Relaxed surfaces of Pt2GeSi (P21/m)

Miller indices refer to the conventional cell with roughly a = 5.7 Å, b = 3.6 Å, c = 6.0 Å, beta = 90.3°. A slab's termination, or an adsorbate's site, needn't be the most stable one. Unless it was free, the lattice is the bulk crystal's, which may come from another functional.

A (001) slab (6 Ge, 12 Pt and 6 Si atoms), relaxed in r2SCAN:
24
Lattice="3.652 0 0 0 5.6864 0 0 0 31.4027" pbc="T T F"
Ge 2.739 3.957 6.984
Pt 0.913 0.057 8.068
Pt 0.913 2.949 8.419
Si 2.739 1.238 8.959
Si 0.913 4.621 10.15
Pt 2.739 2.862 10.721
Pt 2.739 5.653 11.422
Ge 0.913 1.773 12.103
Ge 2.739 3.893 13.179
Pt 0.913 0.047 13.946
Pt 0.913 2.847 14.58
Si 2.739 1.039 15.206
Si 0.913 4.619 16.196
Pt 2.739 2.811 16.822
Pt 2.739 5.61 17.456
Ge 0.913 1.765 18.224
Ge 2.739 3.885 19.299
Pt 0.913 0.005 19.98
Pt 0.913 2.796 20.681
Si 2.739 1.036 21.253
Si 0.913 4.42 22.444
Pt 2.739 2.708 22.984
Pt 2.739 5.601 23.334
Ge 0.913 1.701 24.419

A (011) slab (8 Ge, 16 Pt and 8 Si atoms), relaxed in r2SCAN:
32
Lattice="5.6864 0 0 -0.0285 7.0894 0 0 0 25.7146" pbc="T T F"
Ge 1.864 0.769 7.012
Si 1.084 4.298 7.341
Pt 0.091 2.237 8.199
Pt 2.869 5.712 8.159
Pt 0.08 6.359 8.283
Pt 2.83 2.915 8.399
Ge 3.911 0.766 9.029
Si 4.671 4.308 9.023
Si 1.132 2.563 10.295
Ge 1.743 6.126 10.297
Pt 2.825 3.998 11.203
Pt 0.045 0.586 11.261
Pt 5.625 4.558 11.283
Pt 2.873 1.162 11.439
Si 4.628 2.566 12.269
Ge 3.901 6.113 12.292
Si 1.03 0.76 13.445
Ge 1.729 4.303 13.423
Pt 2.785 2.165 14.276
Pt 0.005 5.858 14.431
Pt 5.612 2.741 14.454
Pt 2.804 6.418 14.511
Si 4.526 0.764 15.419
Ge 3.887 4.29 15.417
Ge 1.747 2.561 16.685
Si 0.958 6.108 16.691
Pt 2.828 0.411 17.316
Pt 5.549 4.057 17.432
Pt 5.567 1.09 17.515
Pt 2.76 4.704 17.555
Si 4.546 6.118 18.374
Ge 3.794 2.558 18.702

A (10-1) slab (6 Ge, 12 Pt and 6 Si atoms), relaxed in r2SCAN:
24
Lattice="3.652 0 0 0 8.3026 0 0 0 25.889" pbc="T T F"
Ge 2.739 5.174 7.16
Si 2.739 1.766 7.818
Pt 0.913 3.396 7.985
Pt 2.739 7.662 8.151
Pt 0.913 1.066 9.591
Si 0.913 6.942 9.593
Pt 2.739 5.295 9.73
Ge 0.913 3.545 10.445
Ge 2.739 1.371 11.305
Si 2.739 6.27 11.977
Pt 0.913 7.888 12.079
Pt 2.739 3.863 12.211
Pt 0.913 5.545 13.678
Pt 2.739 1.519 13.81
Si 0.913 3.137 13.912
Ge 0.913 8.036 14.584
Ge 2.739 5.863 15.444
Pt 0.913 4.112 16.159
Pt 2.739 0.039 16.298
Si 2.739 2.465 16.296
Pt 0.913 1.745 17.738
Pt 2.739 6.011 17.904
Si 0.913 7.642 18.071
Ge 0.913 4.233 18.729

A (111) slab (8 Ge, 16 Pt and 8 Si atoms), relaxed in r2SCAN:
32
Lattice="6.7581 0 0 1.9495 6.8161 0 0 0 24.8002" pbc="T T F"
Ge 0.9 2.01 7.65
Pt 7.602 4.373 7.667
Si 5.282 4.906 7.955
Ge 5.093 1.449 8.153
Pt 2.448 0.312 8.428
Pt 3.39 3.285 8.368
Si 2.588 5.577 8.693
Pt 6.817 6.153 9.589
Pt 5.822 3.436 9.904
Si 3.36 3.685 10.672
Ge 2.954 0.128 10.951
Ge 5.76 1.22 11.025
Pt 1.482 2.15 10.975
Pt 2.435 5.985 11.148
Si 7.361 4.415 11.435
Pt 4.812 4.763 12.26
Pt 3.896 2.053 12.54
Si 1.346 2.401 13.365
Pt 6.273 0.831 13.652
Pt 7.226 4.666 13.825
Ge 2.947 5.596 13.775
Ge 5.753 6.688 13.849
Si 5.348 3.131 14.128
Pt 2.886 3.38 14.896
Pt 1.89 0.663 15.212
Si 6.12 1.239 16.107
Pt 5.317 3.531 16.432
Pt 6.26 6.504 16.372
Ge 3.614 5.367 16.647
Si 3.425 1.91 16.845
Pt 1.106 2.443 17.133
Ge 7.808 4.807 17.15

A (001) slab (24 Ge, 48 Pt and 24 Si atoms), relaxed in r2SCAN:
96
Lattice="9.2566 0 0 -2.2701 8.9739 0 0 0 31.4027" pbc="T T F"
Ge 4.646 1.495 6.857
Ge -1.117 5.982 6.857
Ge 2.093 4.16 7.009
Ge 5.587 8.647 7.009
Pt 4.526 3.818 8.05
Pt -1.237 8.305 8.05
Pt 6.929 1.947 8.054
Pt 1.165 6.434 8.054
Pt 2.321 1.98 8.391
Pt -0.077 3.847 8.391
Pt 5.814 6.467 8.391
Pt 3.416 8.334 8.391
Si 6.826 4.295 8.458
Si 1.062 8.782 8.458
Si -0.05 1.407 8.941
Si 3.443 5.894 8.941
Si 6.424 0.884 10.105
Si 3.616 3.073 10.102
Si 0.661 5.371 10.105
Si 7.109 7.56 10.102
Pt 3.909 0.555 10.69
Pt 7.402 5.041 10.69
Pt 1.049 2.822 10.772
Pt 4.543 7.309 10.772
Pt 8.535 0.546 11.302
Pt 2.771 5.033 11.302
Pt 5.617 2.747 11.446
Pt -0.146 7.234 11.446
Ge 1.824 0.804 12.064
Ge 8.158 3.08 12.057
Ge 5.317 5.291 12.064
Ge 2.395 7.567 12.057
Ge 1.681 3.631 13.138
Ge 5.174 8.118 13.138
Ge 4.551 1.379 13.169
Ge -1.212 5.866 13.169
Pt 7.132 1.698 13.911
Pt 4.231 3.959 13.928
Pt 1.369 6.185 13.911
Pt -1.532 8.446 13.928
Pt -0.411 3.912 14.549
Pt 3.082 8.399 14.549
Pt 2.466 1.676 14.555
Pt 5.959 6.163 14.555
Si -0.083 1.379 15.183
Si 6.298 3.609 15.171
Si 3.41 5.866 15.183
Si 0.534 8.096 15.171
Si 6.443 0.823 16.161
Si 3.555 3.079 16.173
Si 0.679 5.31 16.161
Si 7.048 7.566 16.173
Pt 3.894 0.525 16.789
Pt 1.007 2.777 16.795
Pt 7.387 5.012 16.789
Pt 4.501 7.264 16.795
Pt 8.484 0.504 17.433
Pt 5.622 2.729 17.416
Pt 2.72 4.991 17.433
Pt -0.142 7.216 17.416
Ge 1.808 0.823 18.175
Ge 8.172 3.057 18.207
Ge 5.302 5.31 18.175
Ge 2.409 7.544 18.207
Ge 4.535 1.398 19.28
Ge 1.694 3.609 19.287
Ge -1.228 5.885 19.28
Ge 5.188 8.096 19.287
Pt 4.236 3.941 19.898
Pt -1.528 8.428 19.898
Pt 7.081 1.656 20.042
Pt 1.318 6.143 20.042
Pt -0.453 3.867 20.572
Pt 3.04 8.354 20.572
Pt 2.451 1.647 20.654
Pt 5.944 6.134 20.654
Si -0.065 1.318 21.239
Si 6.237 3.615 21.242
Si 3.429 5.805 21.239
Si 0.474 8.102 21.242
Si 6.41 0.795 22.403
Si 0.647 5.282 22.403
Si 3.027 2.394 22.886
Si 6.52 6.881 22.886
Pt 4.039 0.222 22.953
Pt 0.673 2.842 22.953
Pt 7.532 4.708 22.953
Pt 4.167 7.329 22.953
Pt 8.688 0.254 23.29
Pt 5.327 2.871 23.295
Pt 2.924 4.741 23.29
Pt -0.436 7.358 23.295
Ge 7.759 2.529 24.335
Ge 1.996 7.016 24.335
Ge 1.714 0.707 24.487
Ge 5.207 5.194 24.487
